Relaxed structures: KAt

The crystal structure of KAt was changed from rocksalt to zinc blende or wurtzite. The composition was held, and the atoms and the lattice relaxed within each structure's symmetry.

KAt (Fm-3m), relaxed in HSE06 (VASP):
{"group": "Fm-3m", "cell": {"a": 7.326}, "sites": [["At", "4b", 0, 0, 0.5], ["K", "4a", 0, 0, 0]]}

KAt (Fm-3m), relaxed in PBEsol (VASP):
{"group": "Fm-3m", "cell": {"a": 7.189}, "sites": [["At", "4b", 0, 0, 0.5], ["K", "4a", 0, 0, 0]]}

KAt (Fm-3m), relaxed in MS-B86bl (VASP):
{"group": "Fm-3m", "cell": {"a": 7.552}, "sites": [["At", "4b", 0, 0, 0.5], ["K", "4a", 0, 0, 0]]}

KAt (F-43m), relaxed in HSE06 (VASP):
{"group": "F-43m", "cell": {"a": 8.17}, "sites": [["At", "4d", 0.25, 0.25, 0.75], ["K", "4a", 0, 0, 0]]}

KAt (F-43m), relaxed in PBEsol (VASP):
{"group": "F-43m", "cell": {"a": 8.064}, "sites": [["At", "4d", 0.25, 0.25, 0.75], ["K", "4a", 0, 0, 0]]}

KAt (F-43m), relaxed in r2SCAN (VASP):
{"group": "F-43m", "cell": {"a": 8.144}, "sites": [["At", "4d", 0.25, 0.25, 0.75], ["K", "4a", 0, 0, 0]]}

KAt (F-43m), relaxed in MS-B86bl (VASP):
{"group": "F-43m", "cell": {"a": 8.412}, "sites": [["At", "4d", 0.25, 0.25, 0.75], ["K", "4a", 0, 0, 0]]}

KAt (P63/mmc), relaxed in HSE06 (VASP):
{"group": "P6_3/mmc", "cell": {"a": 6.227, "c": 7.262}, "sites": [["At", "2c", "1/3", "2/3", 0.25], ["K", "2d", "1/3", "2/3", 0.75]]}

KAt (P63/mmc), relaxed in PBEsol (VASP):
{"group": "P6_3/mmc", "cell": {"a": 6.138, "c": 7.136}, "sites": [["At", "2c", "1/3", "2/3", 0.25], ["K", "2d", "1/3", "2/3", 0.75]]}

KAt (P63/mmc), relaxed in r2SCAN (VASP):
{"group": "P6_3/mmc", "cell": {"a": 6.201, "c": 7.228}, "sites": [["At", "2c", "1/3", "2/3", 0.25], ["K", "2d", "1/3", "2/3", 0.75]]}

KAt (P63/mmc), relaxed in MS-B86bl (VASP):
{"group": "P6_3/mmc", "cell": {"a": 6.41, "c": 7.484}, "sites": [["At", "2c", "1/3", "2/3", 0.25], ["K", "2d", "1/3", "2/3", 0.75]]}
